Relaxed structures: P-3m1 La2O2Se(0001) on P63/mmc LaSeF(0001)

2 cells of La2O2Se(0001) on 2 of LaSeF(0001), with [11-20] along [2-1-10]; the film is strained by +3.2% and +3.2% in the plane and −2.5% along its normal. The learned potential PET-MAD placed the film on the substrate, for up to three pairs of terminations. DFT then relaxed up to 6 Å on each side of the interface, with the rest of the substrate held and the rest of the film rigid, and the same atoms of each slab alone.

The interface (10 F, 22 La, 12 O and 16 Se atoms), relaxed in r2SCAN+rVV10:
60
Lattice="-2.1027 3.642 0 -6.308 -3.642 0 0 0 53.76" pbc="T T F"
Se -6.18 -3.568 6.708
F -2.372 -1.369 7.994
La -2.009 1.266 8.294
F -6.209 -1.161 8.632
La -6.407 1.154 8.736
Se -4.14 0.04 10.569
Se -0.072 -0.041 10.604
F -4.205 -2.428 12.636
La -6.308 -1.214 12.636
La -2.103 -1.214 12.636
F -2.103 1.214 12.636
Se -4.205 0 14.684
Se 0 0 14.684
La -4.205 -2.428 16.733
F -6.308 -1.214 16.733
F -2.103 -1.214 16.733
La -2.103 1.214 16.733
Se -4.205 0 18.781
Se 0 0 18.781
F -4.205 -2.428 20.829
La -6.308 -1.214 20.829
La -2.103 -1.214 20.829
F -2.103 1.214 20.829
Se -8.396 0.007 22.836
Se -4.221 -0.009 22.94
La -2.107 1.209 24.722
F -6.459 -1.304 25.315
La -6.494 1.104 25.314
F -2.892 3.184 25.81
Se -3.93 0.156 26.646
O -7.058 0.778 27.394
O -1.523 1.545 28.033
La -3.392 2.894 28.378
La -5.925 -0.996 28.569
Se -3.682 0.298 30.438
Se -7.897 0.292 30.618
La -5.779 1.516 32.532
La -1.6 1.5 32.551
O -5.794 -0.922 33.151
O -3.691 2.72 33.151
O -5.793 1.51 34.88
O -1.587 1.51 34.88
La -5.793 -0.92 35.489
La -3.691 2.722 35.489
Se -7.895 0.293 37.501
Se -3.69 0.293 37.501
La -5.793 1.506 39.512
La -1.588 1.506 39.512
O -5.794 -0.922 40.122
O -3.691 2.72 40.122
O -5.793 1.51 41.851
O -1.587 1.51 41.851
La -5.793 -0.92 42.46
La -3.691 2.722 42.46
Se -7.898 0.294 44.487
Se -3.693 0.294 44.487
La -5.793 1.507 46.514
La -1.588 1.507 46.514
O -5.796 -0.922 47.022
O -3.694 2.719 47.022

The strained slab of P-3m1 La2O2Se(0001) alone (12 La, 12 O and 6 Se atoms), relaxed in r2SCAN+rVV10:
30
Lattice="-2.1027 3.642 0 -6.308 -3.642 0 0 0 33.6" pbc="T T F"
O -5.727 1.443 7.301
O -1.607 1.59 7.301
La -5.808 -0.865 7.82
La -3.647 2.673 7.819
Se -5.782 -3.335 9.832
Se -3.67 0.289 9.832
La -5.777 1.512 11.841
La -1.573 1.514 11.841
O -5.778 -0.917 12.451
O -3.675 2.725 12.451
O -5.776 1.515 14.18
O -1.571 1.515 14.18
La -5.777 -0.914 14.789
La -3.675 2.728 14.789
Se -7.879 0.299 16.8
Se -3.673 0.299 16.8
La -5.777 1.512 18.812
La -1.571 1.512 18.812
O -5.778 -0.917 19.421
O -3.675 2.725 19.421
O -5.776 1.515 21.151
O -1.571 1.515 21.151
La -5.777 -0.914 21.759
La -3.675 2.728 21.759
Se -7.882 0.299 23.787
Se -3.676 0.299 23.787
La -5.777 1.512 25.814
La -1.571 1.512 25.814
O -5.78 -0.917 26.322
O -3.677 2.725 26.322

The interface (10 F, 22 La, 12 O and 16 Se atoms), relaxed in r2SCAN+rVV10:
60
Lattice="-2.1027 3.642 0 -6.308 -3.642 0 0 0 56" pbc="T T F"
F -5.739 -0.89 7.056
La -6.52 1.086 8.165
Se -4.24 -0.021 9.763
Se -0.001 0 9.84
F -2.119 1.2 11.836
La -4.191 2.431 11.834
La -6.312 -1.221 11.856
F -6.278 1.228 11.872
Se -4.205 0 13.903
Se 0 0 13.903
La -4.205 -2.428 15.952
F -6.308 -1.214 15.952
F -2.103 -1.214 15.952
La -2.103 1.214 15.952
Se -4.205 0 18
Se 0 0 18
F -4.205 -2.428 20.048
La -6.308 -1.214 20.048
La -2.103 -1.214 20.048
F -2.103 1.214 20.048
Se -4.205 0 22.096
Se 0 0 22.096
F -2.111 -1.218 24.101
La -2.133 1.197 24.107
La -4.172 -2.408 24.18
F -6.299 -1.208 24.255
Se -0.115 -0.066 26.134
Se -4.105 0.059 26.279
La -6.317 -1.218 27.622
F -4.581 -2.644 28.867
O -7.282 -1.774 29.576
O -1.736 -1 30.015
La -3.473 0.425 30.2
La -6.092 -3.516 30.641
Se -3.871 -2.233 32.35
Se -1.846 1.364 32.618
La -1.842 -1.061 34.513
La -6.011 -1.04 34.492
O -6.033 -3.482 35.11
O -3.93 0.16 35.11
O -6.032 -1.05 36.839
O -1.827 -1.05 36.839
La -6.033 -3.479 37.448
La -3.93 0.163 37.448
Se -3.929 -2.267 39.459
Se -1.826 1.375 39.459
La -6.032 -1.054 41.471
La -1.827 -1.054 41.471
O -6.033 -3.482 42.081
O -3.93 0.16 42.081
O -6.032 -1.05 43.81
O -1.827 -1.05 43.81
La -6.033 -3.479 44.419
La -3.93 0.163 44.419
Se -3.932 -2.266 46.446
Se -1.829 1.376 46.446
La -6.032 -1.053 48.473
La -1.827 -1.053 48.473
O -6.036 -3.482 48.981
O -3.933 0.16 48.981
